Relaxed surfaces of AgMgSb (F-43m)

Miller indices refer to the conventional cell with roughly a = 6.7 Å. A slab's termination, or an adsorbate's site, needn't be the most stable one. Unless it was free, the lattice is the bulk crystal's, which may come from another functional.

A (111) slab (4 Ag, 4 Mg and 4 Sb atoms), relaxed in r2SCAN with the first 6 atoms held:
12
Lattice="4.7088 0 0 -2.3544 4.078 0 0 0 27.8566" pbc="T T F"
Mg 2.354 1.359 11.045
Sb 0 0 12.006
Ag 0 2.719 12.967
Mg 0 0 14.889
Sb 0 2.719 15.851
Ag 2.354 1.359 16.812
Mg 0 2.719 7.798
Sb 2.354 1.359 7.974
Ag 0 0 9.243
Mg 0 2.719 18.696
Ag 0 0 19.611
Sb 2.354 1.359 19.856

A (110) slab (7 Ag, 7 Mg and 7 Sb atoms), relaxed in r2SCAN with the first 9 atoms held:
21
Lattice="4.7088 0 0 0 6.6593 0 0 0 28.5265" pbc="T T F"
Ag 0 0 11.909
Sb 2.354 1.665 11.909
Mg 0 3.33 11.909
Mg 2.354 0 14.263
Ag 2.354 3.33 14.263
Sb 0 4.994 14.263
Ag 0 0 16.618
Sb 2.354 1.665 16.618
Mg 0 3.33 16.618
Sb 2.354 1.638 6.887
Ag 0 0.257 7.619
Mg 0 3.062 7.571
Mg 2.354 0.085 9.436
Ag 2.354 3.171 9.394
Sb 0 4.993 9.581
Sb 0 4.993 18.945
Mg 2.354 0.085 19.091
Ag 2.354 3.171 19.133
Ag 0 0.257 20.907
Mg 0 3.062 20.956
Sb 2.354 1.638 21.64

A (331) slab (10 Ag, 10 Mg and 10 Sb atoms), relaxed in r2SCAN with the first 12 atoms held:
30
Lattice="4.7088 0 0 2.3544 10.2627 0 0 0 28.9136" pbc="T T F"
Mg 4.709 4.321 11.783
Sb 2.354 2.701 12.165
Ag 4.709 1.08 12.547
Mg 2.354 8.102 13.311
Sb 4.709 6.482 13.693
Ag 2.354 4.861 14.075
Mg 2.354 1.62 14.839
Sb 0 0 15.221
Ag 4.709 8.642 15.603
Mg 4.709 5.401 16.366
Sb 2.354 3.781 16.748
Ag 4.709 2.161 17.13
Sb 2.354 1.529 7.253
Mg 4.709 3.048 7.617
Ag 4.709 0.328 8.261
Sb 4.709 5.415 9.028
Mg 2.354 6.805 9.242
Ag 2.354 3.493 9.422
Mg 2.354 0.62 10.099
Sb 2.354 9.212 10.625
Ag 4.709 7.617 11.121
Mg 2.354 9.208 17.899
Sb 4.709 7.552 18.233
Ag 2.354 5.849 18.866
Ag 4.709 10.055 19.445
Mg 2.354 2.821 19.499
Sb 4.709 1.062 19.886
Mg 4.709 6.176 20.665
Ag 4.709 3.446 21.173
Sb 2.354 4.941 21.622

A (311) slab (16 Ag, 16 Mg and 16 Sb atoms), relaxed in r2SCAN with the first 22 atoms held:
48
Lattice="8.1559 0 0 2.7186 9.0167 0 0 0 30.4628" pbc="T T F"
Ag 5.437 3.279 12.22
Ag 6.797 7.787 12.22
Sb 2.719 4.099 12.722
Sb 4.078 8.607 12.722
Mg 6.797 0.41 13.224
Mg 8.156 4.918 13.224
Ag 1.359 2.049 14.227
Ag 2.719 6.558 14.227
Sb 6.797 2.869 14.729
Sb 8.156 7.377 14.729
Mg 4.078 3.689 15.231
Mg 5.437 8.197 15.231
Ag 5.437 0.82 16.235
Ag 6.797 5.328 16.235
Sb 2.719 1.639 16.737
Sb 4.078 6.148 16.737
Mg 8.156 2.459 17.239
Mg 9.515 6.967 17.239
Ag 2.719 4.099 18.243
Ag 4.078 8.607 18.243
Sb 6.797 0.41 18.745
Sb 8.156 4.918 18.745
Mg 2.302 4.382 8.072
Sb 3.009 7.002 8.329
Sb 1.248 1.877 8.499
Ag 4.074 2.291 8.612
Ag 4.913 4.922 8.622
Mg 6.764 2.854 9.061
Mg 8.739 7.128 9.732
Ag 8.168 0.054 10.292
Ag 9.089 3.855 10.546
Sb 5.403 0.782 10.661
Sb 6.751 5.381 10.692
Mg 3.908 6.223 11.032
Mg 2.652 1.586 11.101
Mg 5.412 5.847 19.153
Mg 4.091 1.23 19.272
Ag 7.036 2.757 20.337
Ag 8.166 7.389 20.364
Sb 4.311 3.725 20.792
Sb 5.416 8.204 20.818
Mg 1.564 4.474 21.268
Mg 7.867 0.075 21.54
Ag 2.329 1.812 21.661
Ag 3.593 6.328 21.704
Mg 6.93 5.21 22.018
Sb 8.154 2.632 22.889
Sb 9.293 6.859 22.874
